Relaxed structures: Al

The amount of Li in Al was varied, by putting it in place of one Al atom in cells of 36, 24 and 16 atoms. In each cell the atoms and the lattice relaxed.

Al (P63/mmc), relaxed in optPBE-vdW (VASP):
{"group": "P6_3/mmc", "cell": {"a": 2.873, "c": 4.724}, "sites": [["Al", "2c", "1/3", "2/3", 0.25]]}

Li substituting for Al in Al (P63/mmc), 2.78% Li, relaxed in r2SCAN (VASP):
{"group": "P-6m2", "cell": {"a": 8.435, "c": 9.313}, "sites": [["Al", "1b", 0, 0, 0.5], ["Al", "1c", "1/3", "2/3", 0], ["Al", "1d", "1/3", "2/3", 0.5], ["Al", "1e", "2/3", "1/3", 0], ["Al", "1f", "2/3", "1/3", 0.5], ["Al", "6l", 0.0011, 0.3339, 0], ["Al", "6m", 0, 0.3332, 0.5], ["Al", "6n", 0.1112, 0.2225, 0.2492], ["Al", "6n", 0.1116, 0.5558, 0.2505], ["Al", "6n", 0.4444, 0.2222, 0.2495], ["Li", "1a", 0, 0, 0]]}

Li substituting for Al in Al (P63/mmc), 2.78% Li, relaxed in PBEsol (VASP):
{"group": "P-6m2", "cell": {"a": 8.489, "c": 9.404}, "sites": [["Al", "1b", 0, 0, 0.5], ["Al", "1c", "1/3", "2/3", 0], ["Al", "1d", "1/3", "2/3", 0.5], ["Al", "1e", "2/3", "1/3", 0], ["Al", "1f", "2/3", "1/3", 0.5], ["Al", "6l", 0.0011, 0.3338, 0], ["Al", "6m", 0, 0.3331, 0.5], ["Al", "6n", 0.1112, 0.2225, 0.2489], ["Al", "6n", 0.1115, 0.5558, 0.2503], ["Al", "6n", 0.4445, 0.2223, 0.2493], ["Li", "1a", 0, 0, 0]]}

Li substituting for Al in Al (P63/mmc), 2.78% Li, relaxed in optPBE-vdW (VASP):
{"group": "P-6m2", "cell": {"a": 8.565, "c": 9.566}, "sites": [["Al", "1b", 0, 0, 0.5], ["Al", "1c", "1/3", "2/3", 0], ["Al", "1d", "1/3", "2/3", 0.5], ["Al", "1e", "2/3", "1/3", 0], ["Al", "1f", "2/3", "1/3", 0.5], ["Al", "6l", 0.0013, 0.334, 0], ["Al", "6m", 0.333, 0, 0.5], ["Al", "6n", 0.1113, 0.2225, 0.2487], ["Al", "6n", 0.1117, 0.5559, 0.2506], ["Al", "6n", 0.4447, 0.2223, 0.2491], ["Li", "1a", 0, 0, 0]]}

Li substituting for Al in Al (P63/mmc), 4.17% Li, relaxed in r2SCAN (VASP):
{"group": "R32", "cell": {"a": 9.745, "c": 13.944}, "sites": [["Al", "6c", 0, 0, 0.1662], ["Al", "9d", 0, 0.1661, 0], ["Al", "9d", 0, 0.6662, 0], ["Al", "9e", 0, 0.502, 0.5], ["Al", "18f", 0.0003, 0.4987, 0.8338], ["Al", "18f", 0.0005, 0.1671, 0.6658], ["Li", "3b", 0, 0, 0.5]]}

Li substituting for Al in Al (P63/mmc), 4.17% Li, relaxed in PBEsol (VASP):
{"group": "R32", "cell": {"a": 9.811, "c": 14.06}, "sites": [["Al", "6c", 0, 0, 0.3342], ["Al", "9d", 0, 0.502, 0], ["Al", "9e", 0, 0.1661, 0.5], ["Al", "9e", 0, 0.6664, 0.5], ["Al", "18f", 0.0002, 0.1669, 0.1657], ["Al", "18f", 0.0003, 0.4988, 0.3338], ["Li", "3a", 0, 0, 0]]}

Li substituting for Al in Al (P63/mmc), 4.17% Li, relaxed in optPBE-vdW (VASP):
{"group": "R32", "cell": {"a": 9.906, "c": 14.27}, "sites": [["Al", "6c", 0, 0, 0.1654], ["Al", "9d", 0, 0.1661, 0], ["Al", "9d", 0, 0.6665, 0], ["Al", "9e", 0, 0.5026, 0.5], ["Al", "18f", 0.0003, 0.1669, 0.6654], ["Al", "18f", 0.0005, 0.4984, 0.8341], ["Li", "3b", 0, 0, 0.5]]}

Li substituting for Al in Al (P63/mmc), 6.25% Li, relaxed in r2SCAN (VASP):
{"group": "Fmm2", "cell": {"a": 9.294, "b": 11.251, "c": 9.734}, "sites": [["Al", "4a", 0, 0, 0.4571], ["Al", "8b", 0.25, 0.25, 0.2925], ["Al", "8c", 0, 0.1233, 0.7082], ["Al", "8c", 0, 0.1259, 0.2079], ["Al", "8c", 0, 0.2497, 0.9593], ["Al", "8d", 0.2497, 0, 0.2908], ["Al", "16e", 0.249, 0.1248, 0.0418], ["Li", "4a", 0, 0, 0.9584]]}

Li substituting for Al in Al (P63/mmc), 6.25% Li, relaxed in PBEsol (VASP):
{"group": "Fmm2", "cell": {"a": 9.358, "b": 11.323, "c": 9.815}, "sites": [["Al", "4a", 0, 0, 0.457], ["Al", "8b", 0.25, 0.25, 0.2925], ["Al", "8c", 0, 0.1234, 0.7085], ["Al", "8c", 0, 0.1256, 0.2076], ["Al", "8c", 0, 0.2496, 0.9592], ["Al", "8d", 0.2499, 0, 0.7909], ["Al", "16e", 0.2488, 0.1247, 0.0418], ["Li", "4a", 0, 0, 0.9586]]}

Li substituting for Al in Al (P63/mmc), 6.25% Li, relaxed in optPBE-vdW (VASP):
{"group": "Fmm2", "cell": {"a": 9.48, "b": 11.409, "c": 9.952}, "sites": [["Al", "4a", 0, 0, 0.4567], ["Al", "8b", 0.25, 0.25, 0.2927], ["Al", "8c", 0, 0.1232, 0.7085], ["Al", "8c", 0, 0.1258, 0.2074], ["Al", "8c", 0, 0.2497, 0.9597], ["Al", "8d", 0.2498, 0, 0.7906], ["Al", "16e", 0.2485, 0.1246, 0.0418], ["Li", "4a", 0, 0, 0.9586]]}
